Relaxed surfaces of WSi2 (I4/mmm)

Miller indices refer to the conventional cell with roughly a = 3.2 Å, c = 7.8 Å. A slab's termination, or an adsorbate's site, needn't be the most stable one. Unless it was free, the lattice is the bulk crystal's, which may come from another functional.

A (110) slab (8 Si and 4 W atoms), relaxed in RPBE:
12
Lattice="4.5661 0 0 -2.2627 3.966 0 0 0 21.6195" pbc="T T F"
Si 2.247 1.347 7.314
Si 0.056 2.619 7.314
W 0 0 7.502
Si 3.428 0.661 9.65
Si -1.125 3.305 9.65
W 1.152 1.983 9.683
W 0 0 11.936
Si 2.289 1.322 11.97
Si 0.014 2.644 11.97
W 1.152 1.983 14.118
Si 3.47 0.636 14.306
Si -1.167 3.33 14.306

A (110) slab with N added as an adsorbate (1 N, 24 Si and 12 W atoms), relaxed in RPBE with the first 18 atoms held:
37
Lattice="-6.8288 3.966 0 -0.0406 -7.932 0 0 0 21.6195" pbc="T T F"
Si -4.622 -2.619 6.064
Si -0.056 -2.619 6.064
Si -6.813 -1.347 6.064
Si -2.247 -1.347 6.064
Si -2.319 1.347 6.064
Si -4.51 2.619 6.064
W -2.303 -3.966 6.252
W -4.566 0 6.252
W 0 0 6.252
Si -1.166 -4.627 8.4
Si -3.441 -3.305 8.4
W -5.718 -1.983 8.433
W -1.152 -1.983 8.433
Si -3.428 -0.661 8.4
Si -5.704 0.661 8.4
Si -1.138 0.661 8.4
W -3.414 1.983 8.433
Si -5.691 3.305 8.4
Si -0.047 -5.281 10.688
W -2.314 -3.958 10.69
Si -4.587 -2.662 10.723
Si -2.299 -1.332 10.738
W -4.569 -0.019 10.717
W -0.005 -0.001 10.668
Si -6.816 1.315 10.69
Si -2.287 1.317 10.734
Si -4.55 2.641 10.741
W -1.073 -2.009 12.816
W -3.432 -5.928 12.903
W -5.747 -2.033 12.889
Si -1.132 -4.659 13.006
Si -1.067 0.611 13.046
Si -5.695 3.282 13.037
Si -3.285 -0.554 13.136
Si -5.641 0.701 13.084
Si -3.22 -3.372 13.314
N -4.114 -1.905 14.021

A (110) slab with N added as an adsorbate (1 N, 24 Si and 12 W atoms), relaxed in RPBE with the first 18 atoms held:
37
Lattice="-6.8288 3.966 0 -0.0406 -7.932 0 0 0 21.6195" pbc="T T F"
Si -4.622 -2.619 6.064
Si -0.056 -2.619 6.064
Si -6.813 -1.347 6.064
Si -2.247 -1.347 6.064
Si -2.319 1.347 6.064
Si -4.51 2.619 6.064
W -2.303 -3.966 6.252
W -4.566 0 6.252
W 0 0 6.252
Si -1.166 -4.627 8.4
Si -3.441 -3.305 8.4
W -5.718 -1.983 8.433
W -1.152 -1.983 8.433
Si -3.428 -0.661 8.4
Si -5.704 0.661 8.4
Si -1.138 0.661 8.4
W -3.414 1.983 8.433
Si -5.691 3.305 8.4
Si -0.033 -5.289 10.725
W -6.866 -3.959 10.669
W -2.314 -3.983 10.724
Si -0.014 -2.653 10.705
Si -4.579 -2.649 10.724
Si -2.298 -1.326 10.705
W -4.572 -0.008 10.672
Si -2.275 1.312 10.735
Si -4.563 2.64 10.735
W -1.103 -1.9 12.828
W -5.702 -1.955 12.887
W -3.421 1.969 12.934
Si -1.101 -7.271 13.046
Si -5.771 -4.557 13.047
Si -3.447 -0.608 13.048
Si -5.65 0.672 13.048
Si -1.085 -4.469 13.186
Si -3.348 -3.15 13.187
N -2.673 -4.595 14.159

A (110) slab with O added as an adsorbate (1 O, 24 Si and 12 W atoms), relaxed in RPBE with the first 18 atoms held:
37
Lattice="-6.8288 3.966 0 -0.0406 -7.932 0 0 0 21.6195" pbc="T T F"
Si -4.622 -2.619 6.064
Si -0.056 -2.619 6.064
Si -6.813 -1.347 6.064
Si -2.247 -1.347 6.064
Si -2.319 1.347 6.064
Si -4.51 2.619 6.064
W -2.303 -3.966 6.252
W -4.566 0 6.252
W 0 0 6.252
Si -1.166 -4.627 8.4
Si -3.441 -3.305 8.4
W -5.718 -1.983 8.433
W -1.152 -1.983 8.433
Si -3.428 -0.661 8.4
Si -5.704 0.661 8.4
Si -1.138 0.661 8.4
W -3.414 1.983 8.433
Si -5.691 3.305 8.4
W -2.303 -3.966 10.72
W -6.857 -3.944 10.7
Si -4.593 -2.636 10.729
Si -6.843 -1.33 10.729
Si -2.288 -1.32 10.708
W -4.579 -0.022 10.7
Si -6.841 1.325 10.708
Si -2.278 1.32 10.708
Si -4.554 2.641 10.708
W -1.148 -1.976 12.851
W -3.418 1.976 12.851
Si -1.216 -4.597 13.042
Si -3.39 -3.335 13.042
Si -3.412 -0.604 13.028
Si -1.154 0.604 13.028
Si -5.662 0.703 13.028
Si -5.732 3.263 13.028
W -5.718 -1.983 13.368
O -5.718 -1.983 15.102

A (110) slab with O added as an adsorbate (1 O, 24 Si and 12 W atoms), relaxed in RPBE with the first 18 atoms held:
37
Lattice="-6.8288 3.966 0 -0.0406 -7.932 0 0 0 21.6195" pbc="T T F"
Si -4.622 -2.619 6.064
Si -0.056 -2.619 6.064
Si -6.813 -1.347 6.064
Si -2.247 -1.347 6.064
Si -2.319 1.347 6.064
Si -4.51 2.619 6.064
W -2.303 -3.966 6.252
W -4.566 0 6.252
W 0 0 6.252
Si -1.166 -4.627 8.4
Si -3.441 -3.305 8.4
W -5.718 -1.983 8.433
W -1.152 -1.983 8.433
Si -3.428 -0.661 8.4
Si -5.704 0.661 8.4
Si -1.138 0.661 8.4
W -3.414 1.983 8.433
Si -5.691 3.305 8.4
Si -4.592 -5.284 10.749
W -2.319 -3.987 10.734
Si -4.582 -2.654 10.72
Si -0.018 -2.649 10.71
Si -6.85 -1.325 10.694
Si -2.3 -1.339 10.713
W -4.563 0.009 10.689
W -0.008 -0.002 10.657
Si -2.284 1.314 10.716
W -5.714 -1.985 12.853
W -1.158 -1.969 12.863
Si -1.025 -4.512 12.985
Si -1.151 0.633 12.962
W -3.413 1.982 12.977
Si -5.835 3.377 13.008
Si -3.454 -0.612 13.059
Si -5.65 0.66 13.051
Si -3.397 -3.137 13.253
O -3.515 -4.503 14.328

A (110) slab (24 Si and 12 W atoms), relaxed in RPBE with the first 18 atoms held:
36
Lattice="-6.8288 3.966 0 -0.0406 -7.932 0 0 0 21.6195" pbc="T T F"
Si -4.622 -2.619 6.064
Si -0.056 -2.619 6.064
Si -6.813 -1.347 6.064
Si -2.247 -1.347 6.064
Si -2.319 1.347 6.064
Si -4.51 2.619 6.064
W -2.303 -3.966 6.252
W -4.566 0 6.252
W 0 0 6.252
Si -1.166 -4.627 8.4
Si -3.441 -3.305 8.4
W -5.718 -1.983 8.433
W -1.152 -1.983 8.433
Si -3.428 -0.661 8.4
Si -5.704 0.661 8.4
Si -1.138 0.661 8.4
W -3.414 1.983 8.433
Si -5.691 3.305 8.4
W -2.303 -3.966 10.686
Si -4.581 -2.643 10.724
Si -0.015 -2.644 10.723
Si -6.855 -1.323 10.724
Si -2.289 -1.323 10.723
W -4.566 0 10.687
W 0 0 10.687
Si -2.277 1.323 10.723
Si -4.551 2.644 10.723
W -5.718 -1.983 12.872
W -1.152 -1.983 12.871
W -3.414 1.983 12.871
Si -1.206 -4.603 13.058
Si -3.401 -3.329 13.058
Si -3.468 -0.637 13.059
Si -5.664 0.638 13.059
Si -1.098 0.637 13.059
Si -5.731 3.328 13.059
